Relaxed structures: Fm-3m NaBr(100) on Pa-3 ZnSe2(100)

5 cells of NaBr(100) on 2 of ZnSe2(100), with [031] along [011]; the film is strained by −4.6% and −4.6% in the plane and +1.8% along its normal. The learned potential PET-MAD placed the film on the substrate, for up to three pairs of terminations. DFT then relaxed up to 6 Å on each side of the interface, with the rest of the substrate held and the rest of the film rigid, and the same atoms of each slab alone.

The interface (35 Br, 35 Na, 64 Se and 32 Zn atoms), relaxed in r2SCAN+rVV10:
166
Lattice="6.2798 6.2798 0 -6.2798 6.2798 0 0 0 60.48" pbc="T T F"
Se -0.696 0.822 7.906
Se -2.44 3.956 7.903
Se 3.84 3.956 7.903
Se -0.696 7.102 7.906
Zn -0.212 3.19 8.873
Zn -2.92 6.321 8.868
Zn 3.36 6.321 8.868
Zn -0.212 9.47 8.873
Se 2.442 2.524 9.192
Se -5.579 5.669 9.194
Se 0.701 5.669 9.194
Se 2.442 8.804 9.192
Se -0.703 2.444 11.183
Se -2.431 5.583 11.183
Se 3.848 5.583 11.183
Se -0.703 8.723 11.183
Zn 3.076 3.109 11.7
Zn -6.205 6.249 11.702
Zn 0.075 6.249 11.702
Zn 3.076 9.389 11.7
Se 0.694 3.829 12.486
Se -3.827 6.971 12.484
Se 2.453 6.971 12.484
Se 0.694 10.109 12.486
Se -0.683 0.683 14.239
Se -2.457 3.823 14.239
Se 3.823 3.823 14.239
Se -0.683 6.963 14.239
Zn 0 3.14 14.923
Zn -3.14 6.28 14.923
Zn 3.14 6.28 14.923
Zn 0 9.42 14.923
Se 2.457 2.457 15.606
Se -5.597 5.597 15.606
Se 0.683 5.597 15.606
Se 2.457 8.736 15.606
Se -0.683 2.457 17.379
Se -2.457 5.596 17.379
Se 3.823 5.596 17.379
Se -0.683 8.737 17.379
Zn 0 0 18.063
Zn -3.14 3.14 18.063
Zn 3.14 3.14 18.063
Zn 0 6.28 18.063
Se 0.683 3.823 18.746
Se -3.823 6.963 18.746
Se 2.457 6.963 18.746
Se 0.683 10.103 18.746
Se -0.683 0.683 20.519
Se -2.457 3.823 20.519
Se 3.823 3.823 20.519
Se -0.683 6.963 20.519
Zn 0 3.14 21.203
Zn -3.14 6.28 21.203
Zn 3.14 6.28 21.203
Zn 0 9.42 21.203
Se 2.457 2.457 21.886
Se -5.597 5.597 21.886
Se 0.683 5.597 21.886
Se 2.457 8.736 21.886
Se -0.683 2.457 23.659
Se -2.457 5.596 23.659
Se 3.823 5.596 23.659
Se -0.683 8.737 23.659
Zn 0 0 24.342
Zn -3.14 3.14 24.342
Zn 3.14 3.14 24.342
Zn 0 6.28 24.342
Se 0.683 3.823 25.026
Se -3.823 6.963 25.026
Se 2.457 6.963 25.026
Se 0.683 10.103 25.026
Se -0.691 0.705 26.805
Se -2.432 3.834 26.79
Se 3.824 3.843 26.796
Se -0.696 6.967 26.788
Zn -3.076 6.242 27.533
Zn -0.068 9.398 27.516
Zn -0.07 3.114 27.616
Zn 3.213 6.259 27.597
Se 2.427 2.436 28.087
Se -5.563 5.595 28.099
Se 0.706 5.599 28.113
Se 2.425 8.746 28.089
Se -0.75 8.8 30.006
Se -0.642 2.497 30.14
Se -2.432 5.59 30.067
Se 3.858 5.717 30.091
Zn 2.972 3.146 30.393
Zn -6.009 6.346 30.418
Zn 0.202 6.354 30.445
Zn 2.816 9.533 30.401
Se 0.79 3.982 31.336
Se 2.436 7.187 31.32
Se -3.76 7.021 31.428
Se 0.565 10.222 31.389
Br -0.386 7.104 33.811
Br -1.702 3.327 34.325
Na -2.888 5.901 34.379
Na 0.825 4.604 34.452
Na 2.101 8.306 34.486
Na -1.569 9.581 34.539
Br 2.124 2.124 34.615
Br 3.414 5.779 34.578
Na -0.397 0.847 34.659
Br 0.916 10.911 34.71
Na -1.656 3.338 37.406
Br 0.853 4.603 37.481
Na 3.397 5.816 37.499
Br -2.852 5.864 37.486
Br 2.126 8.335 37.493
Na -4.143 8.368 37.523
Br -1.604 9.588 37.538
Br -0.387 0.842 37.59
Na -0.367 7.097 37.598
Na 0.906 10.887 37.573
Na -0.372 0.821 40.527
Br -1.628 3.333 40.527
Na 0.884 4.589 40.527
Na -2.884 5.845 40.527
Br 3.396 5.845 40.527
Br -0.372 7.101 40.527
Br -4.139 8.357 40.527
Na 2.14 8.357 40.527
Na -1.628 9.613 40.527
Br 0.884 10.869 40.527
Br -0.372 0.821 43.525
Na -1.628 3.333 43.525
Br 0.884 4.589 43.525
Br -2.884 5.845 43.525
Na 3.396 5.845 43.525
Na -0.372 7.101 43.525
Na -4.139 8.357 43.525
Br 2.14 8.357 43.525
Br -1.628 9.613 43.525
Na 0.884 10.869 43.525
Na -0.372 0.821 46.522
Br -1.628 3.333 46.522
Na 0.884 4.589 46.522
Na -2.884 5.845 46.522
Br 3.396 5.845 46.522
Br -0.372 7.101 46.522
Br -4.139 8.357 46.522
Na 2.14 8.357 46.522
Na -1.628 9.613 46.522
Br 0.884 10.869 46.522
Br -0.366 0.823 49.5
Na -1.621 3.336 49.544
Br 0.89 4.591 49.5
Br -2.878 5.847 49.5
Na 3.403 5.848 49.544
Na -0.365 7.104 49.544
Na -4.133 8.36 49.544
Br 2.146 8.359 49.5
Br -1.622 9.615 49.5
Na 0.891 10.872 49.544
Na -0.367 0.822 52.44
Na 0.889 4.59 52.44
Na -2.879 5.846 52.44
Na 2.145 8.358 52.44
Na -1.623 9.614 52.44
Br -1.623 3.334 52.605
Br 3.401 5.846 52.605
Br -0.367 7.102 52.605
Br -4.135 8.358 52.605
Br 0.889 10.87 52.605

The strained slab of Fm-3m NaBr(100) alone (35 Br and 35 Na atoms), relaxed in r2SCAN+rVV10:
70
Lattice="6.2798 6.2798 0 -6.2798 6.2798 0 0 0 32" pbc="T T F"
Br -1.617 3.331 6.925
Br 3.41 5.841 6.927
Br -0.359 7.099 6.942
Br -4.128 8.358 6.925
Br 0.9 10.869 6.92
Na -0.359 0.819 7.099
Na 0.897 4.588 7.099
Na -2.872 5.846 7.096
Na 2.153 8.355 7.1
Na -1.613 9.612 7.096
Br -0.363 0.818 10.024
Na -1.618 3.332 9.965
Br 0.893 4.585 10.027
Br -2.878 5.842 10.024
Na 3.405 5.844 9.961
Na -0.364 7.098 9.985
Na -4.13 8.355 9.96
Br 2.149 8.354 10.027
Br -1.619 9.611 10.022
Na 0.892 10.867 9.959
Na -0.364 0.819 13.001
Br -1.62 3.331 13.001
Na 0.892 4.587 13.001
Na -2.876 5.843 13.001
Br 3.404 5.843 13.001
Br -0.364 7.099 13.001
Br -4.132 8.355 13.001
Na 2.148 8.355 13.001
Na -1.62 9.611 13.001
Br 0.892 10.867 13.001
Br -0.364 0.819 15.999
Na -1.62 3.331 15.999
Br 0.892 4.587 15.999
Br -2.876 5.843 15.999
Na 3.404 5.843 15.999
Na -0.364 7.099 15.999
Na -4.132 8.355 15.999
Br 2.148 8.355 15.999
Br -1.62 9.611 15.999
Na 0.892 10.867 15.999
Na -0.364 0.819 18.997
Br -1.62 3.331 18.997
Na 0.892 4.587 18.997
Na -2.876 5.843 18.997
Br 3.404 5.843 18.997
Br -0.364 7.099 18.997
Br -4.132 8.355 18.997
Na 2.148 8.355 18.997
Na -1.62 9.611 18.997
Br 0.892 10.867 18.997
Br -0.358 0.821 21.974
Na -1.613 3.334 22.018
Br 0.898 4.589 21.974
Br -2.87 5.845 21.974
Na 3.411 5.846 22.018
Na -0.357 7.102 22.018
Na -4.125 8.358 22.018
Br 2.154 8.357 21.974
Br -1.614 9.613 21.974
Na 0.899 10.87 22.018
Na -0.36 0.82 24.914
Na 0.896 4.588 24.914
Na -2.872 5.844 24.914
Na 2.152 8.356 24.914
Na -1.616 9.612 24.914
Br -1.616 3.332 25.079
Br 3.408 5.844 25.079
Br -0.36 7.099 25.079
Br -4.128 8.356 25.079
Br 0.896 10.867 25.079
